Relaxed structures from a DFT study of Ti at the coincidence interface of Ru(0001) with Si-terminated 3C-SiC(111)

They can include metastable forms and reference structures, such as a clean host or a free molecule. Learned potentials proposed many of the starting structures, and made any amorphous part.

A slab (C36Ru83Si36Ti, net moment 8.7 μB), relaxed in r2SCAN with the first 30 atoms held:
156
Lattice="8.1126 4.6838 0 -8.1126 4.6838 0 0 0 35.72" pbc="T T F"
Si 0.049 0.054 14.022
Si -2.673 1.611 14.022
Si 2.736 1.611 14.022
Si -5.365 3.158 14.022
Si 0.044 3.159 14.022
Si 5.453 3.158 14.022
Si -2.655 4.737 14.022
Si 2.754 4.737 14.022
Si 0.032 6.295 14.022
C 0.943 1.608 14.496
C -1.761 6.291 14.496
C 3.647 6.291 14.496
C -1.761 3.169 14.671
C 3.648 3.169 14.671
C -4.466 4.73 14.707
C 0.943 4.73 14.707
C 6.351 4.73 14.707
C 0.943 7.853 14.671
Ru -1.768 1.61 16.535
Ru -5.817 3.943 16.535
Ru -0.408 3.943 16.535
Ru 5 3.943 16.535
Ru -3.108 3.953 16.535
Ru 2.301 3.953 16.535
Ru -4.472 6.295 16.535
Ru 0.937 6.294 16.535
Ru -0.404 8.637 16.535
Ru 0.943 1.608 16.589
Ru -1.761 6.291 16.589
Ru 3.647 6.291 16.589
Si 0.041 0.046 6.496
Si -2.661 1.608 6.496
Si 2.747 1.608 6.496
Si -5.367 3.171 6.496
Si 0.042 3.171 6.496
Si 5.45 3.171 6.496
Si -2.663 4.73 6.496
Si 2.746 4.73 6.496
Si 0.043 6.292 6.496
C 0.943 1.608 7.087
C -1.761 3.17 7.092
C 3.648 3.17 7.092
C -4.465 4.731 7.093
C 0.943 4.731 7.093
C 6.352 4.731 7.093
C -1.761 6.292 7.087
C 3.648 6.292 7.087
C 0.943 7.853 7.092
Si 0.943 1.608 8.992
Si -1.761 3.17 8.998
Si 3.648 3.169 8.998
Si -4.465 4.731 8.999
Si 0.943 4.731 8.999
Si 6.352 4.731 8.999
Si -1.761 6.292 8.992
Si 3.648 6.292 8.992
Si 0.943 7.853 8.998
C -0.855 1.609 9.605
C -3.565 3.166 9.605
C 1.843 3.166 9.605
C -6.27 4.734 9.606
C -0.862 4.734 9.605
C 4.546 4.734 9.605
C -3.56 6.293 9.605
C 1.849 6.293 9.605
C -0.861 7.85 9.605
Si -0.856 1.609 11.506
Si -3.565 3.166 11.505
Si 1.843 3.166 11.505
Si -6.27 4.734 11.506
Si -0.862 4.734 11.506
Si 4.547 4.733 11.506
Si -3.56 6.292 11.506
Si 1.848 6.292 11.506
Si -0.861 7.85 11.506
C 0.032 0.034 12.114
C -2.647 1.606 12.114
C 2.762 1.606 12.114
C -5.372 3.184 12.114
C 0.036 3.184 12.114
C 5.444 3.184 12.114
C -2.672 4.718 12.114
C 2.736 4.718 12.114
C 0.057 6.29 12.114
Ru -3.104 2.397 18.617
Ru -0.419 2.393 18.622
Ru 2.304 2.397 18.616
Ru -7.168 4.718 18.617
Ru -4.464 4.73 18.62
Ru -1.76 4.718 18.617
Ru 0.944 4.729 18.619
Ru 3.649 4.718 18.618
Ru 6.353 4.73 18.619
Ru -3.124 7.077 18.619
Ru -0.399 7.081 18.618
Ru 2.284 7.076 18.619
Ru -5.817 3.948 20.744
Ru 4.997 3.948 20.745
Ru -4.463 6.291 20.744
Ru 0.944 6.293 20.744
Ru -1.76 1.608 20.75
Ru 0.941 1.609 20.764
Ru -3.112 3.949 20.753
Ru -0.41 3.949 20.751
Ru 2.294 3.948 20.753
Ru -1.762 6.293 20.757
Ru 3.645 6.291 20.757
Ru -0.408 8.635 20.753
Ru -3.118 2.392 22.884
Ru -0.413 2.389 22.916
Ru 2.302 2.392 22.886
Ru -7.171 4.721 22.886
Ru -4.467 4.73 22.896
Ru -1.768 4.729 22.884
Ru 0.946 4.732 22.891
Ru 3.646 4.727 22.89
Ru 6.35 4.723 22.89
Ru -3.118 7.073 22.89
Ru -0.408 7.072 22.89
Ru 2.291 7.074 22.89
Ru -1.768 1.606 25.006
Ru 0.946 1.605 25.007
Ru -3.108 3.947 25.03
Ru 2.292 3.947 25.03
Ru -5.817 3.951 25.03
Ru -0.41 3.955 25.008
Ru 4.998 3.951 25.03
Ru -4.467 6.29 25.029
Ru -1.76 6.291 25.028
Ru 0.941 6.292 25.03
Ru 3.647 6.29 25.029
Ru -0.408 8.639 25.03
Ru -3.123 2.4 27.171
Ti -0.407 2.389 27.233
Ru 2.307 2.399 27.171
Ru -7.173 4.716 27.172
Ru -4.464 4.731 27.171
Ru -1.775 4.734 27.172
Ru 0.959 4.735 27.174
Ru 3.648 4.731 27.169
Ru 6.357 4.717 27.174
Ru -3.112 7.073 27.174
Ru -0.408 7.072 27.167
Ru 2.296 7.073 27.174
Ru -1.768 1.604 29.226
Ru 0.953 1.603 29.229
Ru -5.816 3.95 29.214
Ru 5 3.949 29.215
Ru -3.114 3.95 29.211
Ru -0.409 3.962 29.227
Ru 2.298 3.95 29.21
Ru -4.461 6.294 29.214
Ru -1.761 6.293 29.216
Ru 0.947 6.295 29.214
Ru 3.647 6.293 29.216
Ru -0.408 8.631 29.211

A slab (C36Ru84Si36Ti, net moment 4.8 μB), relaxed in r2SCAN with the first 30 atoms held:
157
Lattice="8.1126 4.6838 0 -8.1126 4.6838 0 0 0 35.72" pbc="T T F"
Si 0.049 0.054 14.022
Si -2.673 1.611 14.022
Si 2.736 1.611 14.022
Si -5.365 3.158 14.022
Si 0.044 3.159 14.022
Si 5.453 3.158 14.022
Si -2.655 4.737 14.022
Si 2.754 4.737 14.022
Si 0.032 6.295 14.022
C 0.943 1.608 14.496
C -1.761 6.291 14.496
C 3.647 6.291 14.496
C -1.761 3.169 14.671
C 3.648 3.169 14.671
C -4.466 4.73 14.707
C 0.943 4.73 14.707
C 6.351 4.73 14.707
C 0.943 7.853 14.671
Ru -1.768 1.61 16.535
Ru -5.817 3.943 16.535
Ru -0.408 3.943 16.535
Ru 5 3.943 16.535
Ru -3.108 3.953 16.535
Ru 2.301 3.953 16.535
Ru -4.472 6.295 16.535
Ru 0.937 6.294 16.535
Ru -0.404 8.637 16.535
Ru 0.943 1.608 16.589
Ru -1.761 6.291 16.589
Ru 3.647 6.291 16.589
Ti 0.934 1.588 4.771
Si 0.037 0.039 6.451
Si -2.641 1.606 6.498
Si 2.76 1.609 6.467
Si -5.379 3.187 6.497
Si 0.036 3.183 6.468
Si 5.45 3.177 6.516
Si -2.665 4.726 6.508
Si 2.739 4.719 6.503
Si 0.048 6.295 6.515
C 0.948 1.617 7.122
C -1.763 3.174 7.099
C 3.653 3.171 7.1
C -4.461 4.732 7.1
C 0.941 4.737 7.101
C 6.354 4.726 7.104
C -1.761 6.292 7.087
C 3.649 6.295 7.059
C 0.938 7.853 7.103
Si 0.943 1.606 8.978
Si -1.76 3.168 9
Si 3.646 3.17 9
Si -4.467 4.731 9.001
Si 0.944 4.73 9.001
Si 6.353 4.731 9.002
Si -1.761 6.292 8.996
Si 3.648 6.293 8.984
Si 0.943 7.854 9.001
C -0.855 1.608 9.61
C -3.566 3.165 9.605
C 1.842 3.164 9.608
C -6.271 4.734 9.611
C -0.862 4.734 9.609
C 4.545 4.736 9.606
C -3.56 6.293 9.609
C 1.851 6.292 9.606
C -0.862 7.849 9.611
Si -0.856 1.608 11.505
Si -3.566 3.164 11.505
Si 1.843 3.165 11.504
Si -6.27 4.733 11.505
Si -0.861 4.733 11.507
Si 4.546 4.735 11.505
Si -3.561 6.292 11.507
Si 1.851 6.292 11.505
Si -0.861 7.85 11.507
C 0.032 0.034 12.117
C -2.647 1.606 12.117
C 2.761 1.605 12.117
C -5.372 3.184 12.117
C 0.036 3.184 12.117
C 5.444 3.184 12.116
C -2.673 4.717 12.115
C 2.736 4.717 12.117
C 0.058 6.289 12.116
Ru -3.104 2.396 18.617
Ru -0.42 2.393 18.618
Ru 2.305 2.396 18.617
Ru -7.167 4.719 18.618
Ru -4.465 4.731 18.621
Ru -1.758 4.719 18.618
Ru 0.943 4.731 18.621
Ru 3.65 4.719 18.618
Ru 6.352 4.731 18.621
Ru -3.124 7.077 18.618
Ru -0.4 7.08 18.617
Ru 2.285 7.077 18.618
Ru -1.76 1.608 20.745
Ru -5.818 3.949 20.746
Ru -3.113 3.949 20.745
Ru -0.41 3.949 20.746
Ru 2.295 3.95 20.745
Ru 4.999 3.949 20.746
Ru -4.464 6.292 20.745
Ru 0.944 6.292 20.745
Ru -0.409 8.633 20.745
Ru 0.942 1.608 20.759
Ru -1.762 6.291 20.759
Ru 3.647 6.291 20.759
Ru -3.111 2.39 22.89
Ru -0.412 2.39 22.89
Ru 2.298 2.39 22.89
Ru -7.17 4.727 22.89
Ru -4.466 4.73 22.896
Ru -1.762 4.727 22.89
Ru 0.942 4.73 22.896
Ru 3.646 4.727 22.89
Ru 6.351 4.73 22.896
Ru -3.117 7.074 22.89
Ru -0.406 7.073 22.89
Ru 2.292 7.074 22.89
Ru -1.761 1.609 25.027
Ru 0.943 1.608 25.026
Ru -5.818 3.949 25.027
Ru -3.112 3.95 25.027
Ru -0.409 3.949 25.027
Ru 2.296 3.95 25.027
Ru 4.999 3.949 25.027
Ru -4.465 6.293 25.027
Ru -1.761 6.291 25.026
Ru 0.943 6.293 25.027
Ru 3.647 6.291 25.026
Ru -0.408 8.633 25.027
Ru -3.111 2.389 27.163
Ru -0.407 2.39 27.163
Ru 2.297 2.389 27.163
Ru -7.167 4.732 27.163
Ru -4.463 4.732 27.165
Ru -1.759 4.732 27.163
Ru 0.946 4.732 27.165
Ru 3.649 4.732 27.163
Ru 6.354 4.732 27.165
Ru -3.111 7.074 27.163
Ru -0.407 7.073 27.163
Ru 2.298 7.074 27.163
Ru -1.758 1.61 29.208
Ru 0.945 1.609 29.211
Ru -5.815 3.951 29.209
Ru -3.11 3.95 29.208
Ru -0.407 3.951 29.209
Ru 2.298 3.95 29.208
Ru 5.001 3.951 29.209
Ru -4.462 6.294 29.209
Ru -1.759 6.293 29.211
Ru 0.946 6.294 29.208
Ru 3.649 6.293 29.211
Ru -0.406 8.634 29.208

A slab (C36Ru84Si36Ti, net moment 3.3 μB), relaxed in r2SCAN with the first 30 atoms held:
157
Lattice="8.1126 4.6838 0 -8.1126 4.6838 0 0 0 35.72" pbc="T T F"
Si 0.049 0.054 14.022
Si -2.673 1.611 14.022
Si 2.736 1.611 14.022
Si -5.365 3.158 14.022
Si 0.044 3.159 14.022
Si 5.453 3.158 14.022
Si -2.655 4.737 14.022
Si 2.754 4.737 14.022
Si 0.032 6.295 14.022
C 0.943 1.608 14.496
C -1.761 6.291 14.496
C 3.647 6.291 14.496
C -1.761 3.169 14.671
C 3.648 3.169 14.671
C -4.466 4.73 14.707
C 0.943 4.73 14.707
C 6.351 4.73 14.707
C 0.943 7.853 14.671
Ru -1.768 1.61 16.535
Ru -5.817 3.943 16.535
Ru -0.408 3.943 16.535
Ru 5 3.943 16.535
Ru -3.108 3.953 16.535
Ru 2.301 3.953 16.535
Ru -4.472 6.295 16.535
Ru 0.937 6.294 16.535
Ru -0.404 8.637 16.535
Ru 0.943 1.608 16.589
Ru -1.761 6.291 16.589
Ru 3.647 6.291 16.589
Si 3.473 6.297 4.969
Ti -2.409 1.621 6.209
Si 0.039 0.074 6.485
Si 2.727 1.61 6.488
Si 0.026 3.134 6.462
Si -5.397 3.152 6.524
Si 5.446 3.191 6.506
Si -2.667 4.703 6.527
Si 2.715 4.752 6.524
Si 0.03 6.293 6.466
C -1.782 6.289 7.048
C 0.956 1.608 7.126
C 3.631 3.184 7.062
C -4.482 4.721 7.061
C 0.921 4.722 7.063
C 3.66 6.295 7.099
C 0.924 7.858 7.07
C -1.729 3.23 7.171
C 6.387 4.67 7.151
Si 0.948 1.609 9.008
Si -1.758 3.165 9.026
Si 3.641 3.177 8.987
Si -4.472 4.724 8.99
Si 0.933 4.728 8.985
Si 6.356 4.734 9.017
Si -1.765 6.29 8.978
Si 3.67 6.292 8.978
Si 0.936 7.853 8.989
C -0.849 1.607 9.626
C -3.567 3.167 9.609
C 1.842 3.172 9.605
C -6.272 4.727 9.606
C -0.862 4.74 9.611
C 4.547 4.733 9.605
C -3.568 6.293 9.583
C 1.855 6.291 9.583
C -0.862 7.842 9.608
Si -0.854 1.607 11.516
Si -3.568 3.166 11.508
Si 1.843 3.17 11.506
Si -6.27 4.729 11.507
Si -0.86 4.739 11.509
Si 4.546 4.733 11.506
Si -3.563 6.292 11.498
Si 1.85 6.291 11.496
Si -0.86 7.845 11.507
C 0.032 0.031 12.116
C -2.647 1.606 12.115
C 2.76 1.606 12.109
C -5.373 3.181 12.113
C 0.036 3.186 12.115
C 5.443 3.181 12.109
C -2.673 4.72 12.11
C 2.737 4.72 12.112
C 0.062 6.29 12.115
Ru -3.104 2.396 18.617
Ru -0.42 2.393 18.617
Ru 2.305 2.396 18.617
Ru -7.167 4.719 18.618
Ru -4.465 4.731 18.62
Ru -1.759 4.718 18.618
Ru 0.943 4.731 18.62
Ru 3.65 4.718 18.618
Ru 6.351 4.731 18.619
Ru -3.124 7.077 18.617
Ru -0.4 7.08 18.617
Ru 2.284 7.077 18.617
Ru -1.761 1.608 20.745
Ru -5.819 3.949 20.746
Ru -3.114 3.949 20.745
Ru -0.41 3.949 20.746
Ru 2.295 3.949 20.745
Ru 4.998 3.949 20.746
Ru -4.465 6.291 20.745
Ru 0.943 6.292 20.745
Ru -0.41 8.633 20.745
Ru 0.942 1.607 20.759
Ru -1.762 6.291 20.759
Ru 3.646 6.291 20.759
Ru -3.111 2.389 22.889
Ru -0.413 2.389 22.89
Ru 2.297 2.389 22.889
Ru -7.171 4.726 22.89
Ru -4.467 4.73 22.895
Ru -1.763 4.726 22.89
Ru 0.942 4.729 22.895
Ru 3.646 4.726 22.89
Ru 6.35 4.729 22.895
Ru -3.117 7.073 22.89
Ru -0.407 7.073 22.889
Ru 2.291 7.073 22.89
Ru -1.762 1.608 25.026
Ru 0.942 1.607 25.025
Ru -5.819 3.949 25.027
Ru -3.113 3.949 25.026
Ru -0.41 3.949 25.027
Ru 2.295 3.949 25.026
Ru 4.998 3.949 25.027
Ru -4.466 6.292 25.026
Ru -1.762 6.291 25.025
Ru 0.942 6.292 25.026
Ru 3.646 6.291 25.025
Ru -0.409 8.633 25.026
Ru -3.112 2.389 27.162
Ru -0.408 2.389 27.163
Ru 2.296 2.389 27.162
Ru -7.169 4.731 27.163
Ru -4.464 4.731 27.165
Ru -1.76 4.731 27.163
Ru 0.945 4.731 27.165
Ru 3.648 4.731 27.163
Ru 6.353 4.731 27.165
Ru -3.112 7.073 27.163
Ru -0.408 7.072 27.162
Ru 2.296 7.073 27.163
Ru -1.759 1.609 29.208
Ru 0.944 1.608 29.211
Ru -3.111 3.949 29.208
Ru 2.297 3.949 29.208
Ru -5.817 3.95 29.208
Ru -0.408 3.951 29.208
Ru 5 3.95 29.208
Ru -4.464 6.293 29.208
Ru -1.76 6.292 29.211
Ru 0.945 6.293 29.208
Ru 3.648 6.292 29.211
Ru -0.407 8.633 29.208
